Relaxed structures from a DFT study of the reaction C2H5* → H* + C2H4(g) (β-hydride elimination; the group's β H atom goes to the C atom that bore the alkyl) at two neighbouring top atoms (C-C2H5 and C-H) on otherwise H-covered 4H-SiC(000-1)

They can include metastable forms and reference structures, such as a clean host or a free molecule. Learned potentials proposed many of the starting structures, and made any amorphous part.

A slab (C50H28Si48), relaxed in r2SCAN+rVV10 with the first 36 atoms held:
126
Lattice="10.6518 0 0 -5.3259 9.2247 0 0 0 25" pbc="T T F"
H 3.551 0 6
H 8.877 0 6
H 0.888 1.538 6
H 6.213 1.538 6
H -1.775 3.075 6
H 3.551 3.075 6
H 0.888 4.612 6
H 6.213 4.612 6
H -1.775 6.15 6
H 3.551 6.15 6
H -4.438 7.687 6
H 0.888 7.687 6
Si 3.551 0 7.49
Si 8.877 0 7.49
Si 0.888 1.538 7.49
Si 6.213 1.538 7.49
Si -1.775 3.075 7.49
Si 3.551 3.075 7.49
Si 0.888 4.612 7.49
Si 6.213 4.612 7.49
Si -1.775 6.15 7.49
Si 3.551 6.15 7.49
Si -4.438 7.687 7.49
Si 0.888 7.687 7.49
C 0 0 8.117
C 5.326 0 8.117
C 2.663 1.538 8.117
C 7.989 1.538 8.117
C 0 3.075 8.117
C 5.326 3.075 8.117
C -2.663 4.612 8.117
C 2.663 4.612 8.117
C 0 6.15 8.117
C 5.326 6.15 8.117
C -2.663 7.687 8.117
C 2.663 7.687 8.117
Si 0 0 10.006
Si 5.326 0 10.007
Si 2.664 1.538 10.008
Si 7.988 1.537 10.007
Si 0 3.075 10.007
Si 5.325 3.075 10.008
Si 2.664 4.612 10.008
Si 7.987 4.612 10.008
Si 0 6.149 10.006
Si 5.326 6.15 10.008
Si -2.663 7.688 10.007
Si 2.664 7.686 10.008
C 3.551 0.002 10.644
C 8.877 -0.001 10.64
C 0.888 1.538 10.641
C 6.212 1.537 10.643
C -1.776 3.075 10.639
C 3.552 3.075 10.644
C 0.888 4.612 10.64
C 6.211 4.612 10.645
C 3.552 6.148 10.645
C -1.775 6.15 10.638
C -4.438 7.688 10.64
C 0.888 7.686 10.639
Si 3.551 0.003 12.529
Si 0.888 1.537 12.523
Si 6.212 1.538 12.527
Si -1.776 3.074 12.52
Si 3.552 3.075 12.53
Si 0.888 4.613 12.523
Si 6.21 4.611 12.53
Si 3.551 6.146 12.531
Si -1.775 6.151 12.519
Si -4.438 7.688 12.523
Si 0.888 7.687 12.521
Si 3.551 9.224 12.522
C -0.888 1.537 13.15
C -0.889 4.613 13.146
C -3.55 6.152 13.146
C 1.776 9.224 13.149
C 1.775 0 13.155
C 4.436 1.542 13.168
C 1.776 3.075 13.151
C 7.103 3.074 13.152
C 4.435 4.607 13.176
C 1.775 6.15 13.153
C -0.887 7.688 13.15
C 4.439 7.686 13.155
Si 1.776 0 15.046
Si -0.886 1.539 15.039
Si 1.781 3.075 15.037
Si 7.106 3.075 15.041
Si -0.888 4.613 15.034
Si -3.547 6.152 15.032
Si 1.775 6.151 15.043
Si -0.885 7.689 15.039
Si 4.44 7.687 15.046
Si 1.779 9.223 15.037
Si 4.436 1.547 15.065
Si 4.434 4.605 15.079
C 8.879 0.002 15.638
C 0.887 1.539 15.637
C 6.222 1.534 15.637
C -1.771 3.077 15.637
C 0.885 4.614 15.631
C 6.227 4.617 15.632
C -1.773 6.151 15.633
C -4.436 7.686 15.639
C 0.889 7.689 15.638
C -1.774 9.222 15.644
C 3.543 3.073 15.735
C 3.548 6.155 15.651
H 8.875 0.004 16.739
H 0.871 1.54 16.737
H 6.246 1.511 16.736
H -1.769 3.079 16.738
H 0.853 4.626 16.729
H 6.274 4.632 16.727
H -1.776 6.149 16.734
H -4.433 7.679 16.74
H 0.889 7.692 16.739
H -1.772 9.188 16.744
H 3.532 6.178 16.751
C 3.35 3.007 17.286
H 3.076 1.981 17.557
H 2.476 3.61 17.564
H 5.415 2.918 18.018
H 4.684 4.518 18.123
C 4.483 3.449 18.211
H 4.198 3.257 19.249

A slab (C48H24Si48), relaxed in r2SCAN+rVV10 with the first 36 atoms held:
120
Lattice="10.6518 0 0 -5.3259 9.2247 0 0 0 25" pbc="T T F"
H 3.551 0 6
H 8.877 0 6
H 0.888 1.538 6
H 6.213 1.538 6
H -1.775 3.075 6
H 3.551 3.075 6
H 0.888 4.612 6
H 6.213 4.612 6
H -1.775 6.15 6
H 3.551 6.15 6
H -4.438 7.687 6
H 0.888 7.687 6
Si 3.551 0 7.49
Si 8.877 0 7.49
Si 0.888 1.538 7.49
Si 6.213 1.538 7.49
Si -1.775 3.075 7.49
Si 3.551 3.075 7.49
Si 0.888 4.612 7.49
Si 6.213 4.612 7.49
Si -1.775 6.15 7.49
Si 3.551 6.15 7.49
Si -4.438 7.687 7.49
Si 0.888 7.687 7.49
C 0 0 8.117
C 5.326 0 8.117
C 2.663 1.538 8.117
C 7.989 1.538 8.117
C 0 3.075 8.117
C 5.326 3.075 8.117
C -2.663 4.612 8.117
C 2.663 4.612 8.117
C 0 6.15 8.117
C 5.326 6.15 8.117
C -2.663 7.687 8.117
C 2.663 7.687 8.117
Si 0 0 10.007
Si 5.326 0 10.007
Si 2.663 1.537 10.007
Si 7.989 1.537 10.008
Si 0 3.075 10.007
Si 5.326 3.075 10.007
Si -2.663 4.612 10.007
Si 2.663 4.613 10.007
Si 0 6.15 10.007
Si 5.326 6.15 10.007
Si -2.663 7.687 10.007
Si 2.663 7.687 10.007
C 3.551 0 10.642
C 8.876 0 10.642
C 0.888 1.538 10.642
C 6.214 1.537 10.642
C -1.775 3.075 10.641
C 3.551 3.075 10.641
C 0.888 4.612 10.642
C 6.214 4.612 10.642
C -1.775 6.15 10.641
C 3.55 6.15 10.641
C -4.438 7.687 10.642
C 0.887 7.687 10.641
Si 3.551 0 12.525
Si 8.877 0 12.525
Si 0.888 1.537 12.525
Si 6.214 1.537 12.525
Si -1.775 3.075 12.525
Si 3.551 3.075 12.525
Si 0.888 4.612 12.525
Si 6.213 4.612 12.525
Si 3.55 6.15 12.525
Si -1.776 6.15 12.525
Si -4.438 7.687 12.525
Si 0.888 7.687 12.525
C 1.775 0 13.154
C 7.101 0 13.155
C -0.888 1.538 13.154
C 4.438 1.537 13.154
C 1.775 3.075 13.154
C 7.101 3.075 13.154
C -0.888 4.613 13.154
C 4.438 4.612 13.155
C -3.551 6.15 13.154
C 1.775 6.15 13.154
C -0.888 7.688 13.154
C 4.438 7.687 13.155
Si 1.775 0 15.045
Si 7.101 0 15.045
Si -0.888 1.538 15.045
Si 4.438 1.538 15.045
Si 1.775 3.075 15.045
Si 7.101 3.075 15.045
Si -0.888 4.613 15.045
Si 4.438 4.612 15.045
Si -3.551 6.15 15.045
Si 1.775 6.15 15.045
Si -0.888 7.687 15.045
Si 4.438 7.687 15.045
C 3.551 0 15.641
C 8.877 0 15.642
C 0.888 1.538 15.642
C 6.214 1.537 15.641
C -1.775 3.075 15.642
C 3.551 3.075 15.642
C 0.887 4.612 15.641
C 6.213 4.613 15.642
C 3.55 6.15 15.642
C -1.775 6.15 15.641
C -4.438 7.687 15.642
C 0.888 7.687 15.642
H 3.551 0 16.742
H 8.877 0 16.743
H 0.888 1.538 16.743
H 6.214 1.537 16.742
H -1.775 3.075 16.742
H 3.551 3.075 16.743
H 0.887 4.612 16.742
H 6.213 4.613 16.743
H 3.551 6.15 16.743
H -1.776 6.15 16.742
H -4.438 7.687 16.742
H 0.888 7.688 16.743
